Relaxed structures: R-3m Bi4Se3(0001) on Pnma BaBr2(001)

8 cells of Bi4Se3(0001) on 3 of BaBr2(001), with [1-210] along [100]; the film is strained by +0.1% and −3.6% in the plane and +3.3% along its normal. The learned potential PET-MAD placed the film on the substrate, for up to three pairs of terminations. DFT then relaxed up to 6 Å on each side of the interface, with the rest of the substrate held and the rest of the film rigid, and the same atoms of each slab alone.

The interface (24 Ba, 32 Bi, 48 Br and 24 Se atoms), relaxed in r2SCAN+rVV10:
128
Lattice="0 8.2412 0 -14.8176 0 0 0 0 46.08" pbc="T T F"
Br -11.117 8.108 6.777
Br -6.178 8.108 6.777
Br -1.239 8.108 6.777
Br -13.59 2.95 7.548
Br -8.65 2.95 7.548
Br -3.711 2.95 7.548
Ba -13.588 6.218 7.534
Ba -8.649 6.218 7.534
Ba -3.71 6.218 7.534
Br -11.117 5.208 9.236
Br -6.177 5.208 9.236
Br -1.238 5.208 9.236
Ba -11.126 2.001 9.514
Ba -6.186 2.001 9.514
Ba -1.247 2.001 9.514
Br -13.588 8 10.209
Br -8.649 8 10.209
Br -3.71 8 10.209
Br -13.583 3.889 11.758
Br -8.644 3.889 11.758
Br -3.704 3.889 11.758
Ba -11.113 6.171 12.274
Ba -6.174 6.171 12.274
Ba -1.235 6.171 12.274
Br -11.113 1.186 12.759
Br -6.174 1.186 12.759
Br -1.235 1.186 12.759
Br -13.583 7.056 14.144
Br -8.644 7.056 14.144
Br -3.704 7.056 14.144
Ba -13.583 2.07 14.629
Ba -8.644 2.07 14.629
Ba -3.704 2.07 14.629
Br -11.113 4.352 15.144
Br -6.174 4.352 15.144
Br -1.235 4.352 15.144
Br -11.113 0.231 16.72
Br -6.174 0.231 16.72
Br -1.235 0.231 16.72
Ba -13.583 6.19 17.236
Ba -8.644 6.19 17.236
Ba -3.704 6.19 17.236
Br -13.583 2.935 17.721
Br -8.644 2.935 17.721
Br -3.704 2.935 17.721
Br -11.113 5.306 19.106
Br -6.174 5.306 19.106
Br -1.235 5.306 19.106
Ba -11.113 2.051 19.591
Ba -6.174 2.051 19.591
Ba -1.235 2.051 19.591
Br -13.583 8.01 20.106
Br -8.644 8.01 20.106
Br -3.704 8.01 20.106
Br -3.717 3.87 21.562
Br -13.585 3.876 21.662
Br -8.659 3.876 21.654
Ba -11.133 6.149 22.304
Ba -6.203 6.131 22.29
Ba -1.23 6.145 22.278
Br -6.235 1.081 22.628
Br -1.182 1.088 22.633
Br -11.133 1.109 22.666
Ba -3.713 2.061 24.257
Br -13.574 7.041 24.344
Br -8.681 7.032 24.324
Br -3.716 7.069 24.264
Ba -13.601 2.093 24.447
Ba -8.648 2.082 24.415
Br -11.116 4.058 24.936
Br -6.103 4.087 24.894
Br -1.335 4.106 24.851
Bi -3.856 5.687 27.783
Bi -0.217 7.828 27.913
Bi -7.579 7.859 27.921
Bi -3.906 1.631 28.034
Bi -7.717 3.618 28.021
Bi -11.273 5.838 27.958
Bi -11.321 1.567 28.058
Bi -0.063 3.627 28.093
Bi -6.291 5.727 29.564
Bi -2.668 7.712 29.648
Bi -2.604 3.731 29.689
Bi -13.714 5.833 29.712
Bi -13.749 1.499 29.843
Bi -6.353 1.62 29.774
Bi -10.152 3.726 29.756
Bi -9.948 7.802 29.782
Se -8.689 1.622 32.442
Se -1.288 1.613 32.437
Se -12.411 3.677 32.44
Se -4.983 3.68 32.44
Se -8.683 5.737 32.442
Se -1.278 5.738 32.445
Se -4.988 7.795 32.44
Se -12.379 7.795 32.45
Bi -11.131 1.618 33.998
Bi -3.722 1.618 33.998
Bi -7.426 3.678 33.998
Bi -0.018 3.678 33.998
Bi -11.131 5.738 33.998
Bi -3.722 5.738 33.998
Bi -7.426 7.798 33.998
Bi -0.018 7.798 33.998
Se -13.559 1.617 35.852
Se -6.151 1.617 35.852
Se -9.855 3.677 35.852
Se -2.446 3.677 35.852
Se -13.559 5.737 35.852
Se -6.151 5.737 35.852
Se -9.855 7.798 35.852
Se -2.446 7.798 35.852
Bi -8.579 1.618 37.785
Bi -1.17 1.618 37.785
Bi -12.283 3.678 37.785
Bi -4.874 3.678 37.785
Bi -8.579 5.738 37.785
Bi -1.17 5.738 37.785
Bi -12.283 7.799 37.785
Bi -4.874 7.799 37.785
Se -11.029 1.615 39.292
Se -3.62 1.615 39.292
Se -14.734 3.675 39.292
Se -7.325 3.675 39.292
Se -11.029 5.736 39.292
Se -3.62 5.736 39.292
Se -14.734 7.796 39.292
Se -7.325 7.796 39.292

The strained slab of R-3m Bi4Se3(0001) alone (32 Bi and 24 Se atoms), relaxed in r2SCAN+rVV10:
56
Lattice="0 8.2412 0 -14.8176 0 0 0 0 25.6" pbc="T T F"
Bi -11.307 1.615 7.155
Bi -3.898 1.615 7.155
Bi -7.602 3.675 7.155
Bi -0.194 3.675 7.155
Bi -11.307 5.736 7.155
Bi -3.898 5.736 7.155
Bi -7.602 7.796 7.155
Bi -0.194 7.796 7.155
Bi -13.748 1.615 8.902
Bi -6.339 1.615 8.902
Bi -10.043 3.675 8.902
Bi -2.635 3.675 8.902
Bi -13.748 5.736 8.902
Bi -6.339 5.736 8.902
Bi -10.043 7.796 8.902
Bi -2.635 7.796 8.902
Se -8.714 1.619 11.623
Se -1.306 1.619 11.623
Se -12.419 3.679 11.623
Se -5.01 3.679 11.623
Se -8.714 5.739 11.623
Se -1.306 5.739 11.623
Se -12.419 7.8 11.623
Se -5.01 7.8 11.623
Bi -11.159 1.619 13.177
Bi -3.75 1.619 13.177
Bi -7.455 3.679 13.177
Bi -0.046 3.679 13.177
Bi -11.159 5.74 13.177
Bi -3.75 5.74 13.177
Bi -7.455 7.8 13.177
Bi -0.046 7.8 13.177
Se -13.588 1.618 15.031
Se -6.179 1.618 15.031
Se -9.883 3.679 15.031
Se -2.475 3.679 15.031
Se -13.588 5.739 15.031
Se -6.179 5.739 15.031
Se -9.883 7.799 15.031
Se -2.475 7.799 15.031
Bi -8.607 1.619 16.964
Bi -1.198 1.619 16.964
Bi -12.311 3.68 16.964
Bi -4.903 3.68 16.964
Bi -8.607 5.74 16.964
Bi -1.198 5.74 16.964
Bi -12.311 7.8 16.964
Bi -4.903 7.8 16.964
Se -11.057 1.617 18.471
Se -3.649 1.617 18.471
Se -14.762 3.677 18.471
Se -7.353 3.677 18.471
Se -11.057 5.737 18.471
Se -3.649 5.737 18.471
Se -14.762 7.798 18.471
Se -7.353 7.798 18.471

The interface (24 Ba, 32 Bi, 48 Br and 24 Se atoms), relaxed in r2SCAN+rVV10:
128
Lattice="0 8.2412 0 -14.8176 0 0 0 0 46.08" pbc="T T F"
Br -11.117 8.108 6.87
Br -6.178 8.108 6.87
Br -1.239 8.108 6.87
Br -13.59 2.95 7.64
Br -8.65 2.95 7.64
Br -3.711 2.95 7.64
Ba -13.588 6.218 7.627
Ba -8.649 6.218 7.627
Ba -3.71 6.218 7.627
Br -11.117 5.208 9.329
Br -6.177 5.208 9.329
Br -1.238 5.208 9.329
Ba -11.126 2.001 9.607
Ba -6.186 2.001 9.607
Ba -1.247 2.001 9.607
Br -13.588 8 10.302
Br -8.649 8 10.302
Br -3.71 8 10.302
Br -13.583 3.889 11.851
Br -8.644 3.889 11.851
Br -3.704 3.889 11.851
Ba -11.113 6.171 12.367
Ba -6.174 6.171 12.367
Ba -1.235 6.171 12.367
Br -11.113 1.186 12.852
Br -6.174 1.186 12.852
Br -1.235 1.186 12.852
Br -13.583 7.056 14.237
Br -8.644 7.056 14.237
Br -3.704 7.056 14.237
Ba -13.583 2.07 14.722
Ba -8.644 2.07 14.722
Ba -3.704 2.07 14.722
Br -11.113 4.352 15.237
Br -6.174 4.352 15.237
Br -1.235 4.352 15.237
Br -11.113 0.231 16.813
Br -6.174 0.231 16.813
Br -1.235 0.231 16.813
Ba -13.583 6.19 17.328
Ba -8.644 6.19 17.328
Ba -3.704 6.19 17.328
Br -13.583 2.935 17.814
Br -8.644 2.935 17.814
Br -3.704 2.935 17.814
Br -11.113 5.306 19.198
Br -6.174 5.306 19.198
Br -1.235 5.306 19.198
Ba -11.113 2.051 19.684
Ba -6.174 2.051 19.684
Ba -1.235 2.051 19.684
Br -13.583 8.01 20.199
Br -8.644 8.01 20.199
Br -3.704 8.01 20.199
Br -13.571 3.839 21.631
Br -8.63 3.867 21.758
Br -3.724 3.881 21.763
Ba -11.089 6.113 22.373
Ba -1.261 6.14 22.353
Ba -6.168 6.159 22.402
Br -11.027 1.06 22.714
Br -1.326 1.071 22.719
Br -6.166 1.115 22.776
Ba -13.575 2.008 24.3
Br -13.585 7.043 24.314
Br -8.624 7.032 24.432
Ba -8.652 2.091 24.526
Ba -3.704 2.115 24.538
Br -3.719 7.054 24.478
Br -1.102 4.061 24.87
Br -11.226 4.048 24.963
Br -6.198 4.094 25.03
Se -13.318 6.083 27.82
Se -5.879 6.116 27.847
Se -9.618 8.199 27.842
Se -2.219 8.184 27.834
Se -5.892 1.933 27.877
Se -13.367 1.97 27.858
Se -9.517 4.022 27.888
Se -2.317 4.028 27.928
Bi -12.066 4.062 29.338
Bi -12.071 8.135 29.348
Bi -8.39 1.971 29.442
Bi -1.022 1.967 29.4
Bi -4.681 4.052 29.423
Bi -8.3 6.105 29.356
Bi -0.932 6.109 29.367
Bi -4.673 8.137 29.383
Se -10.788 1.969 31.29
Se -3.374 1.981 31.328
Se -14.464 4.055 31.266
Se -7.137 4.059 31.329
Se -10.804 6.094 31.269
Se -3.361 6.08 31.313
Se -14.505 8.149 31.277
Se -7.062 8.149 31.33
Bi -13.23 1.976 33.189
Bi -5.821 1.976 33.189
Bi -9.526 4.037 33.189
Bi -2.117 4.037 33.189
Bi -13.23 6.097 33.189
Bi -5.821 6.097 33.189
Bi -9.526 8.157 33.189
Bi -2.117 8.157 33.189
Se -8.253 1.977 34.727
Se -0.844 1.977 34.727
Se -11.958 4.037 34.727
Se -4.549 4.037 34.727
Se -8.253 6.097 34.727
Se -0.844 6.097 34.727
Se -11.958 8.157 34.727
Se -4.549 8.157 34.727
Bi -10.66 1.985 37.442
Bi -3.252 1.985 37.442
Bi -14.365 4.046 37.442
Bi -6.956 4.046 37.442
Bi -10.66 6.106 37.442
Bi -3.252 6.106 37.442
Bi -14.365 8.166 37.442
Bi -6.956 8.166 37.442
Bi -13.092 1.986 39.231
Bi -5.683 1.986 39.231
Bi -9.388 4.046 39.231
Bi -1.979 4.046 39.231
Bi -13.092 6.107 39.231
Bi -5.683 6.107 39.231
Bi -9.388 8.167 39.231
Bi -1.979 8.167 39.231

The strained slab of R-3m Bi4Se3(0001) alone (32 Bi and 24 Se atoms), relaxed in r2SCAN+rVV10:
56
Lattice="0 8.2412 0 -14.8176 0 0 0 0 25.6" pbc="T T F"
Se -13.333 1.974 7.113
Se -5.925 1.973 7.114
Se -9.629 4.034 7.113
Se -2.22 4.033 7.113
Se -13.334 6.094 7.113
Se -5.925 6.094 7.114
Se -9.629 8.154 7.114
Se -2.22 8.154 7.114
Bi -8.377 1.974 8.628
Bi -0.968 1.974 8.628
Bi -12.082 4.035 8.628
Bi -4.673 4.035 8.628
Bi -8.377 6.095 8.628
Bi -0.969 6.095 8.628
Bi -12.082 8.155 8.628
Bi -4.673 8.155 8.628
Se -10.8 1.973 10.544
Se -3.392 1.973 10.544
Se -14.504 4.033 10.544
Se -7.096 4.033 10.544
Se -10.8 6.093 10.544
Se -3.391 6.093 10.544
Se -14.504 8.153 10.544
Se -7.096 8.154 10.544
Bi -13.245 1.97 12.43
Bi -5.836 1.97 12.43
Bi -9.54 4.031 12.43
Bi -2.131 4.031 12.43
Bi -13.245 6.091 12.43
Bi -5.836 6.091 12.43
Bi -9.54 8.151 12.43
Bi -2.131 8.151 12.43
Se -8.268 1.971 13.967
Se -0.859 1.971 13.967
Se -11.972 4.031 13.967
Se -4.563 4.031 13.967
Se -8.268 6.091 13.967
Se -0.859 6.091 13.967
Se -11.972 8.152 13.967
Se -4.563 8.152 13.967
Bi -10.675 1.98 16.682
Bi -3.266 1.98 16.682
Bi -14.379 4.04 16.682
Bi -6.971 4.04 16.682
Bi -10.675 6.1 16.682
Bi -3.266 6.1 16.682
Bi -14.379 8.16 16.682
Bi -6.971 8.16 16.682
Bi -13.107 1.98 18.471
Bi -5.698 1.98 18.471
Bi -9.402 4.04 18.471
Bi -1.993 4.04 18.471
Bi -13.107 6.101 18.471
Bi -5.698 6.101 18.471
Bi -9.402 8.161 18.471
Bi -1.993 8.161 18.471
